Relaxed structures: Zr(0001) on K-ended KMgF3(001) (cubic perovskite structure)

The metal film is strained to fit the substrate, and the learned potential PET-MAD placed it. DFT then relaxed the substrate's upper half and the film's two nearest planes, with the rest of the film rigid.

The interface (45 F, 15 K, 15 Mg and 36 Zr atoms), relaxed in r2SCAN+rVV10:
111
Lattice="3.9621 3.9621 0 -11.8864 7.9243 0 0 0 31.8781" pbc="T T F"
F 0 1.981 5.5
F -5.943 3.962 5.5
F -1.981 3.962 5.5
F 1.981 3.962 5.5
F -7.924 5.943 5.5
F -3.962 5.943 5.5
F 0 5.943 5.5
F -9.905 7.924 5.5
F -5.943 7.924 5.5
F -7.924 9.905 5.5
Mg -1.981 1.981 5.614
Mg 1.981 1.981 5.614
Mg -5.943 5.943 5.614
Mg -1.981 5.943 5.614
Mg -5.943 9.905 5.614
K 0 0 7.5
F -1.981 1.981 7.549
F 1.981 1.981 7.549
K -3.962 3.962 7.5
K 0 3.962 7.5
F -5.943 5.943 7.549
F -1.981 5.943 7.549
K -7.924 7.924 7.5
K -3.962 7.924 7.5
F -5.943 9.905 7.549
Mg -1.981 1.981 9.528
F 0 1.981 9.528
Mg 1.981 1.981 9.528
F -5.943 3.962 9.528
F -1.981 3.962 9.528
F 1.981 3.962 9.528
F -7.924 5.943 9.528
Mg -5.943 5.943 9.528
F -3.962 5.943 9.528
Mg -1.981 5.943 9.528
F 0 5.943 9.528
F -9.905 7.924 9.528
F -5.943 7.924 9.528
F -7.924 9.905 9.528
Mg -5.943 9.905 9.528
F -1.991 1.971 11.481
K -3.981 3.961 11.463
K -0.011 3.951 11.462
F -2.021 5.963 11.505
K -7.929 7.911 11.493
K -3.976 7.919 11.493
F -9.886 9.865 11.505
K -7.925 11.867 11.463
F -5.976 5.956 11.558
F -5.93 9.872 11.559
Mg -2.001 1.961 13.418
F 0.006 1.968 13.417
F 1.952 3.916 13.415
F -1.994 3.968 13.417
F -0.046 5.914 13.416
F -3.976 5.932 13.496
Mg -2.01 5.931 13.493
F -9.916 7.91 13.496
F -2.005 7.901 13.502
Mg -9.917 9.877 13.493
F -7.947 9.881 13.5
F -7.941 5.924 13.624
Mg -5.934 5.9 13.57
F -5.962 7.907 13.623
Mg -5.986 9.913 13.571
K -0.168 0.111 15.265
F -2.009 1.951 15.307
K -3.851 3.793 15.267
K -0.026 3.936 15.356
K -7.926 7.885 15.373
K -4 7.923 15.373
F -2.078 5.966 15.614
F -9.881 9.81 15.612
F -5.744 5.703 15.651
F -6.185 10.101 15.65
Zr -5.453 5.411 17.943
Zr -6.484 10.389 17.943
Zr -2.24 6.067 17.958
Zr -9.777 9.655 17.956
Zr -0.817 0.826 18.66
Zr -3.134 3.142 18.665
Zr 0.055 4.012 18.721
Zr -7.492 7.54 18.743
Zr -4.343 8.356 18.743
Zr -5.087 3.454 20.838
Zr -8.427 10.758 20.839
Zr -4.014 6.367 20.893
Zr -9.475 7.865 20.89
Zr 0.506 2.205 21.015
Zr -1.748 4.465 21.016
Zr 1.366 5.321 21.11
Zr -6.974 5.735 21.068
Zr -6.147 8.869 21.068
Zr -0.799 0.957 23.665
Zr -3 3.158 23.665
Zr 0.082 4.039 23.665
Zr -5.201 5.36 23.665
Zr -2.12 6.24 23.665
Zr -7.402 7.561 23.665
Zr -4.321 8.441 23.665
Zr -9.604 9.762 23.665
Zr -6.522 10.642 23.665
Zr 0.522 2.278 26.234
Zr -4.761 3.599 26.234
Zr -1.679 4.479 26.234
Zr 1.402 5.36 26.234
Zr -6.962 5.8 26.234
Zr -3.881 6.68 26.234
Zr -9.163 8.001 26.234
Zr -6.082 8.881 26.234
Zr -8.283 11.083 26.234

The strained film alone (36 Zr atoms), relaxed in r2SCAN+rVV10:
36
Lattice="3.9621 3.9621 0 -11.8864 7.9243 0 0 0 31.8781" pbc="T T F"
Zr -6.623 10.566 18.445
Zr -0.85 0.874 18.516
Zr -3.07 3.084 18.517
Zr 0.011 3.954 18.494
Zr -5.29 5.269 18.464
Zr -2.21 6.167 18.532
Zr -7.478 7.491 18.532
Zr -4.414 8.382 18.534
Zr -9.669 9.687 18.497
Zr -9.371 7.795 20.947
Zr 0.343 2.107 20.986
Zr -4.927 3.43 20.987
Zr -1.845 4.303 20.976
Zr 1.228 5.171 20.971
Zr -7.102 5.618 20.979
Zr -4.069 6.492 20.961
Zr -6.263 8.732 20.989
Zr -8.454 10.891 20.975
Zr -0.799 0.957 23.665
Zr -3 3.158 23.665
Zr 0.082 4.039 23.665
Zr -5.201 5.36 23.665
Zr -2.12 6.24 23.665
Zr -7.402 7.561 23.665
Zr -4.321 8.441 23.665
Zr -9.604 9.762 23.665
Zr -6.522 10.642 23.665
Zr 0.522 2.278 26.234
Zr -4.761 3.599 26.234
Zr -1.679 4.479 26.234
Zr 1.402 5.36 26.234
Zr -6.962 5.8 26.234
Zr -3.881 6.68 26.234
Zr -9.163 8.001 26.234
Zr -6.082 8.881 26.234
Zr -8.283 11.083 26.234

The substrate's slab alone (45 F, 15 K and 15 Mg atoms), relaxed in r2SCAN+rVV10:
75
Lattice="3.9621 3.9621 0 -11.8864 7.9243 0 0 0 31.8781" pbc="T T F"
F 0 1.981 5.5
F -5.943 3.962 5.5
F -1.981 3.962 5.5
F 1.981 3.962 5.5
F -7.924 5.943 5.5
F -3.962 5.943 5.5
F 0 5.943 5.5
F -9.905 7.924 5.5
F -5.943 7.924 5.5
F -7.924 9.905 5.5
Mg -1.981 1.981 5.614
Mg 1.981 1.981 5.614
Mg -5.943 5.943 5.614
Mg -1.981 5.943 5.614
Mg -5.943 9.905 5.614
K 0 0 7.5
F -1.981 1.981 7.549
F 1.981 1.981 7.549
K -3.962 3.962 7.5
K 0 3.962 7.5
F -5.943 5.943 7.549
F -1.981 5.943 7.549
K -7.924 7.924 7.5
K -3.962 7.924 7.5
F -5.943 9.905 7.549
Mg -1.981 1.981 9.528
F 0 1.981 9.528
Mg 1.981 1.981 9.528
F -5.943 3.962 9.528
F -1.981 3.962 9.528
F 1.981 3.962 9.528
F -7.924 5.943 9.528
Mg -5.943 5.943 9.528
F -3.962 5.943 9.528
Mg -1.981 5.943 9.528
F 0 5.943 9.528
F -9.905 7.924 9.528
F -5.943 7.924 9.528
F -7.924 9.905 9.528
Mg -5.943 9.905 9.528
K 0 0 11.509
F -1.981 1.981 11.509
F 1.981 1.981 11.509
K -3.962 3.962 11.509
K 0 3.962 11.509
F -5.943 5.943 11.509
F -1.981 5.943 11.509
K -7.924 7.924 11.509
K -3.962 7.924 11.509
F -5.943 9.905 11.509
Mg -1.981 1.981 13.509
F 0 1.981 13.48
Mg 1.981 1.981 13.509
F -5.943 3.962 13.48
F -1.981 3.962 13.48
F 1.981 3.962 13.48
F -7.924 5.943 13.48
Mg -5.943 5.943 13.509
F -3.962 5.943 13.48
Mg -1.981 5.943 13.509
F 0 5.943 13.48
F -9.905 7.924 13.48
F -5.943 7.924 13.48
F -7.924 9.905 13.48
Mg -5.943 9.905 13.509
K 0 0 15.407
K -3.962 3.962 15.407
K 0.001 3.962 15.407
K -7.924 7.924 15.407
K -3.962 7.924 15.407
F -1.981 1.981 15.474
F 1.981 1.981 15.474
F -5.943 5.943 15.474
F -1.981 5.943 15.474
F -5.943 9.905 15.474

The strained film alone (36 Zr atoms), relaxed in r2SCAN+rVV10:
36
Lattice="3.9621 3.9621 0 -11.8864 7.9243 0 0 0 31.8781" pbc="T T F"
Zr -0.265 1.543 17.482
Zr -2.467 3.745 17.482
Zr 0.615 4.625 17.481
Zr -4.668 5.945 17.481
Zr -1.585 6.826 17.482
Zr -9.951 7.266 17.481
Zr -6.868 8.147 17.481
Zr -3.787 9.028 17.482
Zr -9.07 10.349 17.482
Zr -2.116 1.894 19.952
Zr 0.966 2.774 19.952
Zr -4.317 4.095 19.952
Zr -1.236 4.976 19.952
Zr -6.518 6.296 19.952
Zr -3.437 7.177 19.952
Zr -8.72 8.497 19.952
Zr -5.638 9.378 19.952
Zr -7.839 11.579 19.952
Zr -0.193 1.622 22.661
Zr -2.394 3.823 22.661
Zr 0.687 4.704 22.661
Zr -7.677 5.144 22.661
Zr -4.595 6.025 22.661
Zr -1.514 6.905 22.661
Zr -9.878 7.345 22.661
Zr -6.797 8.226 22.661
Zr -8.998 10.427 22.661
Zr -1.954 2.063 25.23
Zr 1.128 2.943 25.23
Zr -4.155 4.264 25.23
Zr -1.074 5.144 25.23
Zr -6.356 6.465 25.23
Zr -3.275 7.345 25.23
Zr -11.639 7.786 25.23
Zr -8.558 8.666 25.23
Zr -5.476 9.547 25.23
